Relaxed structures from a DFT study of these cases:
- an O vacancy with added H near the interface of amorphous HfO2 on amorphous In3GaZn2O8
- an O vacancy near the interface of amorphous HfO2 on amorphous In3GaZn2O8

They can include metastable forms and reference structures, such as a clean host or a free molecule. Learned potentials proposed many of the starting structures, and made any amorphous part.

A periodic cell (Ga10HHf40In30O159Zn20, charge +3), relaxed in r2SCAN:
260
Lattice="11 0 0 0 11 0 0 0 26.6804" pbc="T T T"
O 5.201 3.357 0.049
In 1.714 9.257 0.22
O 4.401 5.904 0.306
O 4.052 0.191 0.502
Ga 0.814 4.055 0.71
O 3.487 8.357 0.693
H 6.956 0.277 0.77
O 10.396 5.331 0.803
In 9.469 1.998 1.131
O 0.369 7.792 1.148
O 6.773 10.373 1.137
Zn 4.75 1.854 1.175
O 7.042 5.353 1.343
Zn 6.795 7.341 1.365
O 8.746 7.53 1.59
In 9.818 9.364 1.822
O 1.922 5.096 1.881
O 0.777 10.277 1.869
O 0.45 2.697 1.982
Zn 5.753 4.087 2.011
In 4.715 9.688 1.958
In 3.673 6.602 2.081
In 8.841 5.366 2.345
Ga 0.765 6.463 2.411
O 9.181 0.289 2.472
In 1.695 1.054 2.484
O 6.325 2.223 2.469
O 3.428 2.217 2.619
O 5.375 7.757 2.687
O 9.006 3.269 2.799
Zn 7.233 0.42 2.865
O 3.052 10.47 3.15
O 4.663 5.08 3.303
O 2.13 7.348 3.282
Zn 3.042 3.963 3.353
O 10.49 5.941 3.614
O 5.655 10.66 3.682
In 1.549 9.206 3.839
O 10.324 9.107 3.934
Zn 4.217 0.919 3.998
Zn 7.521 2.692 3.974
In 10.922 3.551 4.059
O 0.577 1.359 4.33
O 7.893 5.676 4.258
In 9.86 0.133 4.6
In 5.753 6.603 4.608
In 9.207 7.411 4.71
O 1.808 4.105 4.771
O 7.256 8.164 4.768
O 7.9 0.742 4.872
In 6.546 9.9 5.474
O 3.408 1.388 5.609
O 6.981 3.164 5.731
O 9.717 3.738 5.68
O 3.817 6.957 5.651
Ga 8.021 4.73 5.926
O 1.814 9.266 5.87
In 1.469 1.165 6.334
In 2.57 5.337 6.285
O 6.282 5.602 6.356
O 10.611 0.044 6.547
O 4.693 9.736 6.464
O 9.828 7.972 6.58
Ga 3.342 8.457 6.619
Zn 5.433 3.621 6.935
Ga 4.185 0.441 7.03
In 7.568 1.482 6.981
Zn 0.273 9.161 7.058
O 7.5 10.404 7.229
O 5.522 1.598 7.439
O 3.781 4.301 7.542
O 8.761 5.351 7.514
O 0.941 5.594 7.481
In 10.532 4.023 7.719
O 2.64 0.302 7.971
O 0.795 2.3 7.963
Ga 9.083 7.094 7.987
O 9.041 2.36 8.078
Zn 6.283 6.109 8.19
O 2.824 8.08 8.339
In 10.23 0.593 8.603
O 7.467 7.613 8.748
O 6.291 4.111 8.8
O 0.439 9.786 8.897
Zn 1.412 6.739 9.022
In 6.985 9.724 9.129
O 10.367 7.056 9.308
Zn 2.06 1.965 9.416
Zn 5.398 1.356 9.49
In 4.274 4.48 9.615
In 2.568 9.801 9.582
O 4.942 10.418 9.59
O 7.268 1.232 9.695
In 7.979 3.403 9.766
O 10.014 4.269 9.823
O 5.232 6.445 9.841
O 9.007 10.057 9.761
O 3.937 2.458 9.892
O 2.599 5.671 10.256
Ga 10.459 8.822 10.298
O 10.399 1.23 10.54
O 1.294 8.05 10.734
O 2.277 0.475 10.78
Ga 9.764 5.936 10.806
In 6.969 7.092 11.015
In 3.72 7.223 11.11
O 1.618 2.984 11.216
O 7.965 5.285 11.164
O 6.601 9.116 11.188
In 8.491 0.605 11.273
O 9.123 7.686 11.356
In 10.571 3.06 11.613
O 3.508 9.18 11.612
Ga 5.109 10.153 11.572
O 8.459 2.723 11.774
Zn 0.725 0.402 11.872
In 3.531 1.94 11.952
O 4.034 4.102 12.074
In 2 4.815 12.127
O 10.765 9.716 12.107
O 5.412 0.916 12.222
O 10.837 5.269 12.197
O 5.356 6.786 12.543
In 1.308 8.372 12.815
Zn 8.026 4.247 12.901
O 8.028 10.72 13.046
In 9.096 8.822 13.129
O 10.784 1.529 13.168
O 2.558 6.619 13.21
Ga 4.967 5.119 13.252
O 2.586 1.013 13.59
O 5.175 9.88 13.68
O 6.372 4.099 13.784
O 10.68 7.532 13.907
O 1.206 3.953 13.97
Zn 5.842 8.072 13.97
O 7.689 7.716 14.079
Hf 6.346 0.43 14.208
Zn 3.353 10.382 14.339
O 9.164 4.634 14.415
Hf 10.953 5.615 14.387
Zn 9.758 0.733 14.679
Hf 1.16 2.057 14.686
O 2.209 8.787 14.71
O 4.301 5.296 14.995
O 5.175 1.938 15.082
Hf 3.133 6.987 15.334
O 8.072 0.4 15.405
O 0.462 10.966 15.398
Zn 8.275 6.706 15.547
O 10.401 2.444 15.658
Hf 5.797 3.895 15.746
O 4.883 7.986 15.665
O 1.48 5.926 15.836
O 2.451 2.383 16.226
O 5.843 10.773 16.181
O 9.989 5.96 16.278
O 3.098 10.725 16.308
O 7.462 2.789 16.362
Hf 9.219 3.869 16.406
O 6.953 5.432 16.373
Hf 1.346 9.742 16.641
Hf 4.326 1.211 16.825
O 7.641 7.938 17.048
Hf 5.819 8.939 17.174
Hf 7.785 0.907 17.305
O 4.646 3.417 17.346
O 2.523 7.819 17.31
O 10.804 8.292 17.393
O 0.139 4.106 17.588
Hf 0.644 6.423 17.641
O 9.487 10.658 17.676
Hf 2.015 3.316 17.903
O 9.251 2.061 18.218
O 8.605 4.621 18.222
O 5.934 1.277 18.307
Hf 7.053 6.007 18.331
Hf 9.033 8.783 18.332
O 5.301 7.364 18.394
O 4.499 9.884 18.524
O 7.229 10.026 18.512
O 1.281 10.638 18.498
O 3.35 1.883 18.674
O 2.208 5.179 18.718
O 0.892 2.123 19.144
Hf 10.48 0.547 19.21
Hf 3.597 8.118 19.271
Hf 5.221 2.995 19.398
Hf 10.039 3.658 19.379
O 5.977 4.808 19.376
O 10.686 5.868 19.486
O 8.348 7.147 19.464
O 1.483 7.694 19.724
Hf 5.926 10.722 20.004
Hf 2.498 0.654 20.065
O 9.936 9.433 20.095
O 6.797 2.408 20.498
Hf 1.548 5.757 20.613
O 4.515 1.05 20.706
O 9.783 1.919 20.669
O 8.742 4.47 20.745
O 3.641 6.616 20.681
O 2.76 9.684 20.71
O 5.174 9.048 20.895
O 0.638 0.162 20.998
O 0.484 3.995 20.996
O 4.274 3.673 21.14
Hf 9.341 6.314 21.072
Hf 0.756 9.043 21.143
O 7.4 10.714 21.334
O 2.304 1.863 21.769
Hf 7.484 3.458 21.943
O 0.136 6.936 21.887
Hf 0.281 2.16 21.984
O 8.082 7.592 22.019
Hf 4.392 5.46 22.191
O 6.416 5.176 22.348
O 2.291 5.568 22.52
Hf 3.972 9.094 22.494
Hf 8.352 9.517 22.465
Hf 4.183 2.129 22.585
O 2.01 8.524 22.796
O 10.373 9.342 22.817
O 8.86 5.359 23.103
O 4.344 10.99 23.054
O 8.957 2.609 23.222
O 6.242 2.301 23.288
O 4.884 7.363 23.263
O 0.263 0.854 23.665
O 0.5 3.355 23.722
O 4.079 3.991 23.665
Hf 7.238 6.605 23.688
Hf 1.363 6.826 23.768
O 7.282 8.705 24.064
O 8.673 10.827 24.174
Hf 9.773 4.19 24.471
O 3.221 1.731 24.571
Hf 7.679 1.698 24.607
Hf 10.645 10.185 24.602
O 3.724 9.198 24.827
O 10.964 5.834 24.905
O 5.768 5.771 24.956
O 2.866 6.303 25.012
Hf 4.224 0.076 25.139
Hf 1.243 2 25.069
O 6.192 0.245 25.174
O 0.562 8.344 25.207
O 8.379 6.448 25.44
O 8.099 3.509 25.472
Hf 4.535 7.427 25.542
Hf 3.886 4.428 25.611
Hf 7.474 9.768 25.81
O 1.14 0.045 25.87
O 10.647 2.848 26.162
O 2.17 3.552 26.224
Zn 6.903 4.805 26.194
Hf 10.072 7.075 26.294
O 9.435 9.267 26.267
O 6.187 8.296 26.434
O 8.287 0.947 26.472

A periodic cell (Ga10HHf40In30O159Zn20, charge +3), relaxed in r2SCAN:
260
Lattice="11 0 0 0 11 0 0 0 26.6804" pbc="T T T"
O 7.685 0.724 0.197
O 6.085 8.606 0.231
In 1.681 9.245 0.185
H 5.783 0.424 0.339
O 4.296 5.723 0.311
O 4.855 0.321 0.634
O 3.434 8.253 0.667
Ga 0.784 4.08 0.784
In 9.557 1.782 0.92
O 10.452 5.429 0.952
O 0.342 7.79 1.11
Zn 4.907 2.332 1.215
O 6.948 5.251 1.433
Zn 6.798 7.234 1.523
O 8.725 7.456 1.628
In 9.819 9.301 1.804
O 0.501 2.581 1.912
In 4.738 9.455 1.919
O 0.789 10.191 1.888
In 1.834 0.97 2.136
O 1.835 5.019 2.076
In 3.605 6.418 2.114
Zn 7.23 0.587 2.261
In 8.834 5.242 2.341
O 9.152 0.202 2.424
Ga 0.663 6.467 2.434
O 3.46 2.232 2.468
O 9.046 3.103 2.67
O 6.223 2.268 2.758
O 5.295 7.577 2.788
Zn 6.13 4.221 2.891
O 3.195 10.457 2.964
O 2.08 7.349 3.243
O 5.951 10.554 3.309
Zn 2.981 3.803 3.464
O 4.509 5.019 3.533
Zn 4.469 0.931 3.736
O 10.376 5.966 3.684
In 1.632 9.266 3.758
O 10.374 9.08 3.912
In 10.953 3.288 3.953
Zn 7.814 2.452 4.105
O 7.555 5.271 4.078
O 0.711 1.187 4.185
In 9.945 0.074 4.558
In 5.682 6.575 4.712
In 9.335 7.432 4.772
O 7.345 7.993 4.757
O 8.001 0.647 4.941
O 1.768 3.81 4.929
In 6.697 9.865 5.261
O 3.584 1.308 5.375
O 9.672 3.545 5.521
O 3.784 6.873 5.689
O 7.001 3.036 5.789
Ga 7.976 4.634 5.843
O 1.886 9.254 5.785
In 1.615 1.273 6.185
O 4.774 9.659 6.199
In 2.594 5.223 6.295
O 6.31 5.546 6.393
O 10.743 0.1 6.501
O 9.886 8.095 6.618
Ga 3.38 8.44 6.558
Ga 4.277 0.357 6.819
Zn 5.466 3.518 6.953
Zn 0.395 9.23 7.025
In 7.61 1.361 7.053
O 8.934 5.414 7.225
O 7.447 10.277 7.167
O 5.543 1.503 7.431
O 0.972 5.565 7.461
In 10.554 3.987 7.619
O 3.817 4.209 7.56
O 2.75 0.294 7.811
O 0.898 2.313 7.891
Ga 9.16 7.093 7.949
O 9.106 2.34 8.054
Zn 6.328 6.079 8.207
O 2.88 8.094 8.292
In 10.381 0.615 8.549
O 6.354 4.091 8.795
O 7.546 7.53 8.755
O 0.542 9.798 8.886
Zn 1.471 6.729 8.993
In 7.043 9.64 9.093
O 10.429 7.04 9.28
Zn 5.4 1.26 9.432
Zn 2.15 1.998 9.358
In 2.678 9.831 9.511
O 7.298 1.183 9.623
In 4.34 4.46 9.627
O 4.972 10.335 9.586
O 9.077 10.031 9.693
In 8.023 3.356 9.753
O 10.026 4.27 9.751
O 4.014 2.438 9.896
O 5.285 6.431 9.858
O 2.658 5.658 10.233
Ga 10.536 8.813 10.262
O 10.446 1.218 10.503
O 2.331 0.485 10.716
O 1.351 8.018 10.717
Ga 9.808 5.923 10.772
In 7.02 7.066 11.051
In 3.752 7.224 11.1
In 8.535 0.555 11.205
O 1.669 2.978 11.18
O 8.017 5.261 11.168
O 6.67 9.101 11.169
O 9.181 7.673 11.33
In 10.616 3.048 11.565
O 3.544 9.178 11.625
Ga 5.166 10.117 11.579
O 8.503 2.679 11.742
Zn 0.78 0.4 11.824
In 3.586 1.916 11.94
O 4.082 4.089 12.069
In 2.048 4.804 12.106
O 10.823 9.713 12.074
O 5.467 0.883 12.213
O 10.881 5.238 12.161
O 5.393 6.793 12.558
In 1.371 8.38 12.796
Zn 8.079 4.207 12.885
O 8.089 10.718 13.014
O 10.855 1.531 13.142
In 9.147 8.812 13.098
Ga 5.013 5.115 13.244
O 2.599 6.608 13.206
O 2.651 1.004 13.595
O 5.233 9.86 13.693
O 6.424 4.101 13.776
O 10.731 7.523 13.87
O 1.258 3.951 13.958
Zn 5.881 8.05 14.033
O 7.736 7.705 14.056
Hf 6.403 0.408 14.206
O 9.222 4.61 14.392
Hf 10.997 5.608 14.356
Zn 3.412 10.372 14.376
Zn 9.808 0.738 14.641
Hf 1.209 2.053 14.679
O 2.253 8.787 14.713
O 4.357 5.296 14.993
O 5.229 1.93 15.07
Hf 3.179 6.981 15.322
O 8.137 0.361 15.386
O 0.535 10.991 15.388
Zn 8.301 6.721 15.548
O 10.442 2.434 15.666
Hf 5.857 3.889 15.737
O 4.909 8 15.72
O 1.514 5.931 15.827
O 2.495 2.377 16.236
O 5.89 10.767 16.203
O 7.523 2.768 16.338
O 10.015 5.954 16.251
Hf 9.257 3.875 16.395
O 7.017 5.412 16.376
O 3.179 10.687 16.371
Hf 1.365 9.752 16.651
Hf 4.379 1.227 16.814
O 7.662 7.925 17.06
Hf 7.854 0.886 17.29
O 2.545 7.807 17.311
O 10.847 8.266 17.329
Hf 5.87 8.954 17.268
O 4.721 3.42 17.357
O 0.146 4.104 17.591
Hf 0.631 6.378 17.62
O 9.586 10.662 17.657
Hf 2.007 3.275 17.924
O 8.653 4.613 18.22
O 5.984 1.289 18.295
O 9.226 2.019 18.333
Hf 7.096 5.988 18.346
Hf 9.102 8.792 18.306
O 5.319 7.304 18.395
O 7.303 10.055 18.493
O 1.387 10.6 18.519
O 3.388 1.865 18.681
O 2.207 5.165 18.711
O 4.657 9.792 18.784
O 0.868 2.083 19.097
Hf 3.526 8.06 19.164
Hf 10.495 0.504 19.3
Hf 5.229 2.982 19.402
Hf 10.07 3.638 19.419
O 6.108 4.741 19.454
O 10.69 5.854 19.515
O 8.359 7.164 19.476
O 1.479 7.7 19.755
O 10.147 9.372 19.943
Hf 2.612 0.551 20.06
Hf 6.224 10.983 20.116
O 6.794 2.21 20.522
Hf 1.544 5.755 20.605
O 3.687 6.631 20.597
O 4.557 1.043 20.758
O 9.882 1.939 20.775
O 8.739 4.455 20.758
O 2.969 9.575 20.768
O 0.749 0.107 21.022
O 0.54 3.982 21.019
O 8.008 10.83 20.994
O 4.288 3.703 21.102
Hf 9.318 6.333 21.114
Hf 0.753 9.025 21.203
O 2.331 1.924 21.622
O 5.851 9.617 21.693
Hf 7.482 3.405 21.921
O 0.116 6.973 21.91
Hf 0.399 2.141 22.047
Hf 4.419 5.529 22.136
O 8.016 7.597 22.062
O 6.429 5.117 22.42
O 2.304 5.65 22.502
Hf 7.963 9.569 22.459
Hf 4.09 2.21 22.607
Hf 4.035 9.188 22.616
O 10.057 9.403 22.75
O 1.992 8.58 22.872
O 8.909 5.385 23.082
O 3.974 0.125 23.154
O 6.131 2.297 23.248
O 4.831 7.329 23.223
O 8.728 2.648 23.365
O 4.07 4.117 23.596
O 0.583 0.654 23.721
Hf 7.273 6.526 23.729
O 0.336 3.225 23.807
Hf 1.345 6.873 23.76
O 8.432 10.907 24.221
O 7.137 8.563 24.259
O 3.129 1.987 24.562
Hf 9.66 4.204 24.578
Hf 10.421 10.242 24.553
Hf 7.37 1.748 24.71
O 3.863 9.219 24.833
O 10.967 5.886 24.93
O 6 0.185 25.032
O 2.853 6.367 25.015
O 5.821 5.892 25.078
Hf 3.974 0.216 25.195
O 0.49 8.512 25.206
Hf 1.074 1.912 25.285
Hf 3.786 4.303 25.543
O 8.423 6.166 25.481
Hf 4.485 7.379 25.582
O 8.055 3.386 25.686
Hf 7.323 9.786 25.811
O 10.652 0.594 26.138
O 5.287 3.123 26.23
O 10.577 3.155 26.231
O 2.116 3.536 26.309
Zn 6.719 4.655 26.32
Hf 10.013 7.078 26.305
O 9.222 9.137 26.255
O 2.269 0.282 26.405

A periodic cell (Ga10HHf40In30O159Zn20, charge +3), relaxed in r2SCAN:
260
Lattice="11 0 0 0 11 0 0 0 26.6804" pbc="T T T"
O 7.693 0.759 0.039
O 6.104 8.537 0.185
In 1.64 9.234 0.246
O 4.348 5.715 0.323
O 4.86 0.144 0.468
O 3.41 8.24 0.649
Ga 0.792 4.098 0.778
O 10.446 5.437 0.937
In 9.571 1.808 0.952
Zn 4.884 2.012 1.068
O 0.32 7.807 1.155
O 6.981 5.274 1.446
Zn 6.802 7.264 1.559
O 8.723 7.453 1.691
In 9.776 9.309 1.832
In 4.7 9.505 1.859
O 0.728 10.236 1.916
Zn 7.107 0.567 2.029
O 0.483 2.638 1.954
O 1.889 5.057 2.004
In 3.615 6.466 2.099
In 1.756 1.005 2.305
O 9.044 0.213 2.373
O 3.472 2.194 2.431
In 8.851 5.235 2.366
Ga 0.692 6.456 2.437
O 6.24 2.279 2.589
Zn 5.918 4.151 2.558
O 9.023 3.117 2.714
O 5.282 7.628 2.767
O 3.126 10.433 2.98
O 2.09 7.36 3.246
O 5.894 10.626 3.258
Zn 3.001 3.814 3.385
O 4.55 5.038 3.494
O 10.469 5.887 3.677
Zn 4.383 0.879 3.754
In 1.564 9.24 3.783
O 10.302 9.068 3.926
Zn 7.67 2.427 4.006
In 10.934 3.408 4.011
O 0.626 1.228 4.229
O 7.839 5.587 4.229
In 9.867 0.078 4.545
In 5.702 6.609 4.703
In 9.199 7.352 4.692
O 7.256 8.11 4.738
O 1.802 3.913 4.841
O 7.947 0.691 4.929
In 6.632 9.949 5.248
O 3.497 1.303 5.377
O 9.726 3.624 5.626
O 7.005 3.088 5.71
O 3.778 6.911 5.662
O 1.836 9.299 5.809
Ga 8.031 4.647 5.88
In 1.542 1.143 6.226
O 4.727 9.713 6.191
In 2.584 5.255 6.272
O 6.298 5.544 6.376
O 10.649 0.044 6.5
Ga 3.355 8.468 6.547
O 9.852 7.95 6.551
Ga 4.249 0.404 6.831
Zn 5.469 3.582 6.909
In 7.594 1.41 7.023
Zn 0.286 9.161 7.002
O 7.415 10.327 7.161
O 5.526 1.56 7.395
O 8.823 5.314 7.431
O 3.808 4.237 7.536
O 0.974 5.552 7.477
In 10.566 3.974 7.671
O 2.74 0.287 7.844
O 0.864 2.257 7.902
Ga 9.141 7.046 7.956
O 9.086 2.328 8.072
Zn 6.344 6.066 8.203
O 2.875 8.088 8.278
In 10.325 0.584 8.563
O 6.333 4.079 8.791
O 7.533 7.548 8.751
O 0.505 9.769 8.854
Zn 1.473 6.727 8.996
In 7.022 9.655 9.078
O 10.42 7.031 9.285
Zn 5.388 1.277 9.41
Zn 2.131 1.961 9.361
In 2.647 9.801 9.519
O 7.275 1.194 9.636
In 4.322 4.457 9.602
O 4.957 10.35 9.583
O 9.054 10.028 9.702
In 8.017 3.371 9.751
O 10.051 4.245 9.793
O 3.99 2.434 9.889
O 5.286 6.42 9.857
O 2.655 5.658 10.245
Ga 10.519 8.804 10.261
O 10.429 1.199 10.518
O 2.32 0.46 10.727
O 1.352 8.035 10.704
Ga 9.816 5.913 10.784
In 7.026 7.071 11.03
In 3.773 7.208 11.116
In 8.504 0.56 11.213
O 1.666 2.96 11.196
O 8.02 5.261 11.162
O 6.658 9.102 11.16
O 9.181 7.667 11.339
In 10.613 3.031 11.579
O 3.547 9.163 11.634
Ga 5.159 10.12 11.569
O 8.496 2.681 11.749
Zn 0.766 0.39 11.83
In 3.582 1.908 11.937
O 4.083 4.079 12.077
In 2.051 4.791 12.111
O 10.823 9.7 12.079
O 5.46 0.877 12.225
O 10.889 5.239 12.178
O 5.413 6.78 12.564
In 1.382 8.376 12.794
Zn 8.086 4.211 12.888
O 8.081 10.71 13.019
In 9.155 8.808 13.107
O 10.863 1.521 13.16
Ga 5.022 5.102 13.247
O 2.611 6.605 13.206
O 2.663 1.003 13.609
O 5.237 9.853 13.705
O 6.435 4.093 13.786
O 10.745 7.521 13.878
O 1.268 3.948 13.971
Zn 5.891 8.044 14.033
O 7.748 7.713 14.079
Hf 6.41 0.396 14.211
O 9.227 4.614 14.401
Hf 0.008 5.606 14.363
Zn 3.419 10.368 14.383
Zn 9.823 0.734 14.662
Hf 1.224 2.05 14.688
O 2.263 8.783 14.72
O 4.37 5.29 14.999
O 5.242 1.924 15.084
Hf 3.194 6.978 15.325
O 8.15 0.348 15.396
O 0.552 10.991 15.409
Zn 8.315 6.713 15.556
O 10.453 2.433 15.677
Hf 5.869 3.883 15.745
O 4.926 7.992 15.729
O 1.529 5.929 15.831
O 2.51 2.37 16.249
O 5.904 10.76 16.218
O 10.031 5.948 16.263
O 7.537 2.76 16.35
Hf 9.268 3.872 16.403
O 7.035 5.401 16.389
O 3.197 10.679 16.387
Hf 1.382 9.748 16.665
Hf 4.395 1.221 16.824
O 7.679 7.916 17.072
Hf 7.871 0.878 17.297
O 2.565 7.799 17.322
O 10.867 8.26 17.341
Hf 5.889 8.944 17.276
O 4.737 3.417 17.373
O 0.165 4.099 17.602
Hf 0.65 6.371 17.624
O 9.605 10.655 17.673
Hf 2.024 3.268 17.936
O 8.672 4.604 18.234
O 6 1.282 18.309
O 9.242 2.011 18.348
Hf 9.12 8.783 18.315
Hf 7.112 5.976 18.358
O 5.338 7.288 18.403
O 7.319 10.047 18.498
O 1.406 10.592 18.538
O 3.405 1.86 18.697
O 2.228 5.16 18.72
O 4.685 9.774 18.811
O 0.885 2.077 19.113
Hf 3.549 8.046 19.172
Hf 10.508 0.497 19.319
Hf 5.244 2.972 19.415
Hf 10.091 3.632 19.426
O 6.138 4.724 19.479
O 10.714 5.854 19.525
O 8.376 7.153 19.482
O 1.509 7.697 19.773
O 10.17 9.35 19.958
Hf 2.632 0.546 20.076
Hf 6.254 10.987 20.125
O 6.816 2.197 20.531
Hf 1.569 5.754 20.616
O 3.713 6.616 20.608
O 4.578 1.036 20.775
O 9.901 1.94 20.79
O 8.772 4.453 20.776
O 2.993 9.572 20.792
O 0.768 0.105 21.034
O 0.57 3.98 21.025
O 8.059 10.826 20.967
O 4.32 3.689 21.129
Hf 9.346 6.336 21.118
Hf 0.776 9.023 21.217
O 2.358 1.909 21.653
O 5.901 9.674 21.766
Hf 7.491 3.413 21.916
O 0.145 6.97 21.924
Hf 0.419 2.147 22.056
O 8.04 7.608 22.053
Hf 4.44 5.515 22.153
O 6.455 5.124 22.424
Hf 8.038 9.574 22.447
O 2.328 5.651 22.517
Hf 4.109 2.198 22.643
Hf 4.05 9.181 22.631
O 10.11 9.4 22.759
O 2.013 8.588 22.903
O 8.934 5.418 23.09
O 4.049 0.121 23.201
O 4.869 7.333 23.215
O 6.18 2.292 23.262
O 8.771 2.676 23.366
O 4.089 4.101 23.618
O 0.574 0.672 23.719
Hf 7.29 6.559 23.727
H 5.824 0.01 23.835
O 0.36 3.247 23.811
Hf 1.372 6.874 23.776
O 8.466 10.913 24.199
O 7.179 8.609 24.256
O 3.144 1.969 24.607
Hf 9.698 4.248 24.578
Hf 10.434 10.259 24.569
Hf 7.476 1.8 24.716
O 6.016 0.161 24.783
O 3.905 9.203 24.828
O 10.993 5.896 24.95
O 2.875 6.352 25.027
O 5.843 5.894 25.062
O 0.467 8.51 25.239
Hf 3.893 0.179 25.312
Hf 1.061 1.922 25.292
O 8.436 6.214 25.476
Hf 3.799 4.287 25.568
Hf 4.513 7.371 25.59
O 8.082 3.454 25.678
Hf 7.322 9.796 25.854
O 10.595 0.633 26.127
O 10.582 3.17 26.24
O 2.14 0.215 26.311
O 5.305 3.129 26.254
O 2.121 3.522 26.316
Zn 6.72 4.68 26.319
Hf 10.022 7.086 26.32
O 9.188 9.142 26.294
